Relaxed surfaces of BaSb2O6 (P-31m)

Miller indices refer to the conventional cell with roughly a = 5.3 Å, c = 5.8 Å. A slab's termination, or an adsorbate's site, needn't be the most stable one. Unless it was free, the lattice is the bulk crystal's, which may come from another functional.

A (0001) slab (6 Ba, 36 O and 12 Sb atoms), relaxed in r2SCAN:
54
Lattice="5.323 0 0 0 9.2197 0 0 0 33.2186" pbc="T T F"
Ba 0.062 0 8.352
O 2.135 0 9.645
O 1.579 2.704 9.616
O 1.579 6.516 9.616
O 4.297 1.731 9.705
O 4.689 4.61 9.689
O 4.297 7.489 9.705
Sb 2.648 1.566 10.823
Sb 0.011 3.102 10.764
Sb 0.011 6.118 10.764
Sb 2.648 7.654 10.823
O 3.237 0 11.92
O 1.007 1.784 11.93
O 3.698 2.849 11.906
O 0.668 4.61 11.903
O 3.698 6.371 11.906
O 1.007 7.436 11.93
Ba 5.315 0 13.708
Ba 2.668 4.61 13.704
O 2.05 0 15.486
O 4.298 1.777 15.488
O 1.637 2.837 15.491
O 4.712 4.61 15.492
O 1.637 6.383 15.491
O 4.298 7.443 15.488
Sb 2.661 1.537 16.608
Sb 0.001 3.073 16.611
Sb 0.001 6.146 16.611
Sb 2.661 7.683 16.608
O 3.272 0 17.726
O 1.024 1.773 17.728
O 3.687 2.833 17.73
O 0.612 4.61 17.733
O 3.687 6.387 17.73
O 1.024 7.446 17.728
Ba 5.317 0 19.514
Ba 2.669 4.61 19.511
O 1.993 0 21.316
O 4.287 1.761 21.313
O 1.654 2.826 21.289
O 4.747 4.61 21.298
O 1.654 6.394 21.289
O 4.287 7.458 21.313
Sb 0.014 3.044 22.395
Sb 0.014 6.175 22.395
Sb 2.65 1.508 22.454
Sb 2.65 7.712 22.454
O 3.295 0 23.529
O 3.687 2.879 23.513
O 3.687 6.341 23.513
O 1.082 1.906 23.603
O 0.526 4.61 23.574
O 1.082 7.314 23.603
Ba 2.599 4.61 24.867

A (0001) slab (3 Ba, 18 O and 6 Sb atoms), relaxed in r2SCAN with the first 9 atoms held:
27
Lattice="5.323 0 0 -2.6615 4.6098 0 0 0 31.4353" pbc="T T F"
Ba 0 0 13.706
O 2.05 0 15.49
O -1.025 1.775 15.49
O 1.637 2.835 15.49
Sb 2.661 1.537 16.609
Sb 0 3.073 16.609
O 3.273 0 17.729
O 1.025 1.775 17.729
O -1.637 2.835 17.729
Ba 0 0 7.981
O 2.091 0 9.431
O -1.046 1.811 9.431
O 1.616 2.799 9.431
Sb 2.661 1.537 10.622
Sb 0 3.073 10.622
O 3.326 0 11.684
O 0.998 1.729 11.684
O -1.663 2.88 11.684
Ba 0 0 19.71
O 2.107 0 21.255
O -1.054 1.825 21.255
O 1.608 2.785 21.255
Sb 2.661 1.537 22.452
Sb 0 3.073 22.452
O 3.367 0 23.452
O 0.978 1.694 23.452
O -1.683 2.915 23.452

A (10-11) slab (3 Ba, 18 O and 6 Sb atoms), relaxed in r2SCAN:
27
Lattice="5.323 0 0 2.6615 7.4137 0 0 0 25.2432" pbc="T T F"
O 4.267 0.419 7.95
O 3.109 3.171 7.889
Sb 2.729 1.497 8.601
O 4.343 7.2 8.647
Ba 5.192 4.544 8.972
O 1.002 2.111 9.42
Sb 5.343 0.377 9.6
O 7.403 5.932 10.077
O 3.746 1.414 10.268
O 0.662 0.24 11.489
O 4.311 4.84 11.505
Sb 2.661 5.855 12.003
O 1.636 4.181 12.36
Ba 2.661 1.681 12.622
O 6.348 6.594 12.883
Sb 5.323 4.921 13.24
O 3.674 5.935 13.739
O 4.661 3.121 13.754
O 1.577 1.948 14.976
O 5.905 4.843 15.167
Sb 5.303 2.985 15.643
O 4.321 1.251 15.823
Ba 2.793 6.232 16.271
Sb 2.594 1.865 16.642
O 3.642 3.576 16.596
O 6.379 2.942 17.293
O 2.214 0.191 17.354

A (10-12) slab (10 Ba, 60 O and 20 Sb atoms), relaxed in r2SCAN:
90
Lattice="10.646 0 0 0 10.8956 0 0 0 28.0861" pbc="T T F"
Ba 2.578 7.583 8.127
O 4.23 10.408 8.096
O 9.629 10.791 8.122
O 6.982 9.785 8.433
O 1.633 9.873 8.419
O 3.263 2.224 8.887
O 8.111 2.297 8.971
Sb 7.981 0.438 9.077
Sb 2.792 0.45 9.115
O 10.262 8.095 9.273
O 4.734 7.949 9.368
Sb 5.381 9.846 9.609
Sb 0.009 10.025 9.611
O 1.084 0.754 10.107
O 6.301 0.611 10.186
O 1.685 6.483 10.234
Ba 5.482 3.121 10.261
O 6.948 6.244 10.295
Ba 10.354 3.024 10.44
O 3.738 10.522 10.61
O 9.066 10.744 10.617
O 4.28 5.488 10.799
O 9.708 5.559 10.845
Sb 5.387 7.138 11.098
Sb 0.019 7.299 11.054
O 6.072 8.989 11.257
O 0.67 9.174 11.301
O 1.962 4.046 11.806
O 7.514 3.957 11.835
Sb 2.67 5.915 11.898
Sb 8.041 5.893 11.909
O 9.023 7.633 12.137
O 3.748 7.578 12.167
O 4.303 2.556 12.748
O 1.063 6.789 12.686
O 6.398 6.66 12.757
O 9.642 2.51 12.884
Ba 7.937 10.033 12.926
Ba 2.61 9.993 12.961
O 1.641 1.621 13.417
O 6.979 1.624 13.436
Sb 2.636 3.338 13.556
Sb 8.007 3.333 13.675
O 3.27 5.229 13.668
O 8.636 5.236 13.717
O 4.672 0.145 14.369
O 10.037 0.152 14.418
Sb 5.3 2.049 14.411
Sb 0.026 2.044 14.53
O 6.328 3.758 14.65
O 1.02 3.761 14.67
Ba 0.051 6.284 15.125
O 3.666 2.871 15.202
Ba 5.37 6.244 15.16
O 9.004 2.826 15.338
O 6.909 9.617 15.329
O 1.599 9.489 15.4
O 4.285 8.644 15.949
O 9.559 8.7 15.919
Sb 5.267 10.385 16.177
Sb 10.638 10.362 16.188
O 0.699 1.335 16.28
O 5.794 1.425 16.251
O 1.992 7.103 16.785
O 7.235 7.289 16.829
Sb 2.643 8.979 17.032
Sb 7.921 9.139 16.988
O 3.6 10.718 17.241
O 9.028 10.79 17.287
O 4.241 5.533 17.469
O 9.57 5.755 17.476
Ba 2.953 2.358 17.646
Ba 7.825 2.261 17.825
O 6.359 10.033 17.791
O 7.006 4.771 17.9
O 0.976 9.794 17.852
O 1.578 4.627 17.979
Sb 2.652 6.252 18.475
Sb 7.926 6.431 18.477
O 8.573 8.328 18.718
O 3.046 8.182 18.813
Sb 5.326 4.944 19.009
Sb 10.515 4.931 18.971
O 5.197 3.085 19.115
O 10.044 3.157 19.199
O 1.029 6.404 19.667
O 6.325 6.492 19.653
O 3.678 5.486 19.964
O 9.077 5.869 19.99
Ba 0.084 8.694 19.959

A (2-1-12) slab (6 Ba, 36 O and 12 Sb atoms), relaxed in r2SCAN:
54
Lattice="7.877 0 0 0 9.2197 0 0 0 28.0246" pbc="T T F"
O 0.239 0 8.105
O 2.261 2.033 8.85
O 2.261 7.187 8.85
Ba 4.119 0 9.25
Sb 0.551 1.496 9.371
Sb 0.551 7.723 9.371
O 6.447 1.741 9.51
O 6.447 7.479 9.51
O 5.89 4.61 9.82
O 0.909 0 10.616
O 0.449 2.959 10.714
Ba 2.619 4.61 10.67
O 0.449 6.261 10.714
Sb 6.356 3.088 11.01
Sb 6.356 6.132 11.01
O 4.436 2.737 11.43
O 4.436 6.482 11.43
O 4.232 0 11.826
O 6.647 4.61 12.244
O 6.53 1.807 12.549
O 6.53 7.413 12.549
Sb 4.619 1.534 13.043
Sb 4.619 7.686 13.043
Ba 0.563 0 13.245
O 2.694 1.722 13.528
O 2.694 7.498 13.528
O 2.38 4.61 13.771
O 5.064 0 14.254
O 4.75 2.888 14.496
O 4.75 6.332 14.496
Ba 6.881 4.61 14.78
Sb 2.825 3.076 14.982
Sb 2.825 6.143 14.982
O 0.914 2.803 15.476
O 0.914 6.417 15.476
O 0.797 0 15.78
O 3.212 4.61 16.198
O 3.008 1.872 16.595
O 3.008 7.347 16.595
Sb 1.087 1.522 17.014
Sb 1.087 7.698 17.014
O 6.995 1.651 17.31
O 6.995 7.569 17.31
Ba 4.825 0 17.354
O 6.535 4.61 17.408
O 1.554 0 18.205
O 0.997 2.869 18.515
O 0.997 6.351 18.515
Sb 6.893 3.114 18.653
Sb 6.893 6.106 18.653
Ba 3.325 4.61 18.774
O 5.183 2.577 19.174
O 5.183 6.643 19.174
O 7.205 4.61 19.919
